Relaxed surfaces of CsSiAsTe (P-43m)

Miller indices refer to the conventional cell with roughly a = 9.0 Å. A slab's termination, or an adsorbate's site, needn't be the most stable one. Unless it was free, the lattice is the bulk crystal's, which may come from another functional.

A (100) slab (8 As, 8 Cs, 8 Si and 8 Te atoms), relaxed in r2SCAN with the first 18 atoms held:
32
Lattice="9.3757 0 0 0 9.3757 0 0 0 35.1314" pbc="T T F"
Cs 4.688 0 12.878
Cs 0 4.688 12.878
Si 1.081 1.081 13.959
Si 8.294 8.294 13.959
As 8.063 1.313 14.191
As 1.313 8.063 14.191
Te 2.479 2.479 15.357
Te 6.897 6.897 15.357
Cs 0 0 17.566
Cs 4.688 4.688 17.566
Te 6.897 2.479 19.775
Te 2.479 6.897 19.775
As 1.313 1.313 20.941
As 8.063 8.063 20.941
Si 8.294 1.081 21.172
Si 1.081 8.294 21.172
Cs 4.688 0 22.254
Cs 0 4.688 22.254
Cs 4.688 4.688 8.88
Te 6.899 2.476 10.428
Te 2.476 6.899 10.428
As 1.315 1.315 11.561
As 8.061 8.061 11.561
Si 8.312 1.064 11.795
Si 1.064 8.312 11.795
Si 1.084 1.084 23.34
Si 8.291 8.291 23.34
As 8.058 1.318 23.556
As 1.318 8.058 23.556
Te 2.441 2.441 24.813
Te 6.935 6.935 24.813
Cs 0 0 26.718

A (100) slab (16 As, 16 Cs, 16 Si and 16 Te atoms), relaxed in r2SCAN with the first 36 atoms held:
64
Lattice="9.3757 0 0 0 18.7514 0 0 0 35.1314" pbc="T T F"
Cs 4.688 0 12.878
Cs 0 4.688 12.878
Cs 4.688 9.376 12.878
Cs 0 14.064 12.878
Si 8.294 1.081 13.959
Si 1.081 8.294 13.959
Si 8.294 10.457 13.959
Si 1.081 17.67 13.959
As 1.313 1.313 14.191
As 8.063 8.063 14.191
As 1.313 10.689 14.191
As 8.063 17.438 14.191
Te 6.897 2.479 15.357
Te 2.479 6.897 15.357
Te 6.897 11.855 15.357
Te 2.479 16.272 15.357
Cs 0 0 17.566
Cs 4.688 4.688 17.566
Cs 0 9.376 17.566
Cs 4.688 14.064 17.566
Te 2.479 2.479 19.775
Te 6.897 6.897 19.775
Te 2.479 11.855 19.775
Te 6.897 16.272 19.775
As 8.063 1.313 20.941
As 1.313 8.063 20.941
As 8.063 10.689 20.941
As 1.313 17.438 20.941
Si 1.081 1.081 21.172
Si 8.294 8.294 21.172
Si 1.081 10.457 21.172
Si 8.294 17.67 21.172
Cs 4.688 0 22.254
Cs 0 4.688 22.254
Cs 4.688 9.376 22.254
Cs 0 14.064 22.254
Cs 9.324 0.234 8.366
Cs 5.891 12.776 9.529
Te 2.473 2.42 10.341
Te 6.92 16.375 10.256
Te 2.409 12.012 10.449
Te 6.821 6.867 10.485
As 8.056 1.306 11.572
As 1.315 8.086 11.557
As 8.083 10.68 11.574
As 1.309 17.419 11.565
Si 1.093 1.076 11.794
Si 8.281 8.264 11.768
Si 1.09 10.464 11.787
Si 8.305 17.674 11.798
Si 8.286 1.088 23.344
Si 1.071 8.298 23.333
Si 8.283 10.451 23.338
Si 1.094 17.64 23.364
As 1.293 1.304 23.557
As 8.067 8.044 23.566
As 1.319 10.681 23.559
As 8.06 17.461 23.574
Te 2.555 16.243 24.646
Te 6.966 2.636 24.683
Te 6.903 11.796 24.79
Te 2.455 6.999 24.876
Cs 3.485 3.401 25.602
Cs 0.052 9.61 26.765

A (100) slab (8 As, 8 Cs, 8 Si and 8 Te atoms), relaxed in r2SCAN with the first 12 atoms held:
32
Lattice="9.3757 0 0 0 9.3757 0 0 0 32.9226" pbc="T T F"
Cs 4.688 0 12.878
Cs 0 4.688 12.878
Si 1.081 1.081 13.959
Si 8.294 8.294 13.959
As 8.063 1.313 14.191
As 1.313 8.063 14.191
Te 2.479 2.479 15.357
Te 6.897 6.897 15.357
Cs 0 0 17.566
Cs 4.688 4.688 17.566
Te 6.897 2.479 19.775
Te 2.479 6.897 19.775
Cs 0 0 8.249
Cs 4.688 4.688 9.161
Te 7.044 2.331 10.051
Te 2.331 7.044 10.051
As 1.31 1.31 11.503
As 8.066 8.066 11.503
Si 8.313 1.063 11.762
Si 1.063 8.313 11.762
As 1.302 1.302 20.895
As 8.073 8.073 20.895
Si 8.301 1.075 21.185
Si 1.075 8.301 21.185
Cs 4.688 0 22.324
Cs 0 4.688 22.324
Si 1.082 1.082 23.328
Si 8.294 8.294 23.328
As 8.067 1.308 23.568
As 1.308 8.067 23.568
Te 2.586 2.586 24.453
Te 6.79 6.79 24.453

A (100) slab (8 As, 8 Cs, 8 Si and 8 Te atoms), relaxed in r2SCAN with the first 12 atoms held:
32
Lattice="9.3757 0 0 0 9.3757 0 0 0 32.9226" pbc="T T F"
Cs 4.688 0 12.878
Cs 0 4.688 12.878
Si 1.081 1.081 13.959
Si 8.294 8.294 13.959
As 8.063 1.313 14.191
As 1.313 8.063 14.191
Te 2.479 2.479 15.357
Te 6.897 6.897 15.357
Cs 0 0 17.566
Cs 4.688 4.688 17.566
Te 6.897 2.479 19.775
Te 2.479 6.897 19.775
Cs 0 0 8.517
Te 6.869 2.507 10.368
Te 2.507 6.869 10.368
As 1.326 1.326 11.583
As 8.049 8.049 11.583
Si 8.275 1.101 11.815
Si 1.101 8.275 11.815
Cs 4.688 4.688 12.766
As 1.304 1.304 20.888
As 8.072 8.072 20.888
Si 8.305 1.071 21.18
Si 1.071 8.305 21.18
Cs 4.688 0 22.344
Cs 0 4.688 22.344
Si 1.085 1.085 23.324
Si 8.291 8.291 23.324
As 8.068 1.308 23.559
As 1.308 8.068 23.559
Te 2.579 2.579 24.472
Te 6.797 6.797 24.472

A (310) slab (16 As, 16 Cs, 16 Si and 16 Te atoms), relaxed in r2SCAN with the first 43 atoms held:
64
Lattice="9.3757 0 0 0 29.6486 0 0 0 32.8576" pbc="T T F"
Te 2.479 25.287 12.466
Cs 4.688 2.965 12.637
Si 8.294 4.333 13.321
As 1.313 4.626 13.468
As 8.063 24.549 13.941
Si 1.081 2.281 14.005
Te 6.897 20.583 14.034
Cs 0 13.342 14.12
Cs 0 28.166 14.12
Te 6.897 6.101 14.205
Si 1.081 24.403 14.234
As 8.063 2.134 14.298
As 1.313 22.058 14.772
Si 8.294 22.351 14.918
Te 2.479 16.392 15.431
Cs 4.688 8.895 15.602
Cs 4.688 23.719 15.602
Te 2.479 1.397 15.773
Si 8.294 25.087 16.286
As 1.313 25.38 16.433
As 8.063 15.655 16.906
Te 6.897 11.689 16.999
Si 1.081 23.035 16.97
Cs 0 4.447 17.085
Cs 0 19.272 17.085
Si 1.081 15.508 17.199
Te 6.897 26.855 17.17
As 8.063 22.888 17.263
As 1.313 13.163 17.737
Si 8.294 13.456 17.883
Te 2.479 7.498 18.396
Cs 4.688 0 18.567
Cs 4.688 14.824 18.567
Te 2.479 22.151 18.738
Si 8.294 16.192 19.251
As 1.313 16.485 19.397
As 8.063 6.76 19.871
Si 1.081 14.14 19.935
Te 6.897 2.794 19.964
Cs 0 10.377 20.049
Te 6.897 17.96 20.135
Si 1.081 6.614 20.164
As 8.063 13.994 20.228
Cs 0.023 1.526 8.417
Te 2.52 4.348 9.431
As 8.076 3.803 10.989
Te 6.952 29.46 11.01
Si 1.102 3.659 11.259
Cs 9.373 22.358 11.359
As 1.324 1.297 11.836
Si 8.299 1.592 11.948
Cs 5.877 21.443 19.928
As 1.296 4.263 20.68
Si 8.295 4.581 20.855
Cs 4.69 5.815 21.466
Te 2.565 13.164 21.587
Si 8.284 7.301 22.234
As 1.308 7.539 22.382
Si 1.097 5.19 22.921
Cs 9.211 1.683 23.049
Te 6.924 9.129 23.026
As 8.063 5.109 23.202
Cs 3.468 10.343 23.729
Te 2.525 4.112 24.534

A (221) slab (16 As, 16 Cs, 16 Si and 16 Te atoms), relaxed in r2SCAN with the first 41 atoms held:
64
Lattice="13.2593 0 0 6.6296 19.8889 0 0 0 33.0127" pbc="T T F"
As 13.259 15.822 12.628
Cs 6.63 2.21 12.878
Cs 13.259 2.21 12.878
Si 13.259 18.189 13.118
Si 6.63 8.159 13.359
Te 3.124 4.292 13.614
Te 10.136 4.292 13.614
Si 5.1 5.61 14.08
Si 8.159 5.61 14.08
Cs 9.944 16.574 14.44
Cs 16.574 16.574 14.44
As 4.773 7.868 14.878
As 8.486 7.868 14.878
Te 6.63 18.975 15.087
As 6.63 14.85 15.377
Te 13.259 18.848 15.447
As 6.63 4.773 15.753
Cs 6.63 11.049 16.003
Cs 13.259 11.049 16.003
Si 6.63 7.139 16.243
Si 6.63 16.998 16.484
Te 10.136 13.132 16.739
Te 16.383 13.132 16.739
Si 5.1 14.45 17.205
Si 8.159 14.45 17.205
Cs 3.315 5.525 17.566
Cs 9.944 5.525 17.566
As 8.486 16.707 18.003
As 18.032 16.707 18.003
Te 13.259 7.926 18.212
As 13.259 3.801 18.503
Te 6.63 7.798 18.572
As 6.63 13.612 18.879
Cs 0 0 19.128
Cs 6.63 0 19.128
Si 6.63 15.979 19.368
Si 13.259 5.949 19.61
Te 3.506 2.082 19.865
Te 9.753 2.082 19.865
Si 1.529 3.4 20.33
Si 11.73 3.4 20.33
Cs 16.275 18.658 8.119
Te 6.865 1.367 8.911
As 13.203 17.076 9.151
Si 13.254 19.246 10.238
Te 16.839 15.535 10.396
Te 9.698 15.354 10.651
Si 14.755 16.672 10.949
Si 11.695 16.668 10.974
Cs 9.736 7.576 11.264
Cs 6.573 13.783 11.515
As 11.407 18.938 11.77
As 15.116 18.912 11.779
Te 6.876 10.117 11.949
As 6.625 6.012 12.259
Cs 9.73 14.341 20.568
As 1.901 5.661 21.067
As 11.436 5.667 21.156
Te 6.854 16.671 21.676
As 13.275 2.594 22.022
Cs 13.516 8.676 22.143
Si 13.31 4.959 22.502
Cs 3.306 3.454 23.636
Te 13.594 5.771 24.769

A (111) slab (8 As, 8 Cs, 8 Si and 8 Te atoms), relaxed in r2SCAN with the first 13 atoms held:
32
Lattice="13.2593 0 0 6.6296 11.4829 0 0 0 28.7934" pbc="T T F"
Si 13.259 7.655 12.77
Cs 0 0 13.603
Cs 6.63 0 13.603
Cs 3.315 5.741 13.603
Cs 9.944 5.741 13.603
As 6.63 3.828 14.035
Te 3.124 1.803 14.878
Te 10.136 1.803 14.878
Te 6.63 7.876 14.878
Te 13.259 7.655 15.19
Si 5.1 2.945 15.685
Si 8.159 2.945 15.685
Si 6.63 5.594 15.685
Cs 13.334 3.992 8.244
Cs 16.469 9.423 8.244
As 13.26 7.655 8.531
Te 3.467 5.653 9.198
Te 6.866 0.186 9.271
Te 9.901 5.444 9.271
Si 11.737 6.766 10.181
Si 14.776 6.78 10.2
Si 13.269 9.418 10.181
Cs 6.641 3.821 10.388
As 11.416 8.719 11.546
As 13.276 5.512 11.575
As 15.124 8.713 11.575
As 6.637 1.668 17.012
As 8.503 4.901 17.012
As 4.795 4.887 17.057
Si 6.649 3.816 18.205
Cs 9.854 1.966 19.038
Te 6.84 3.706 20.579
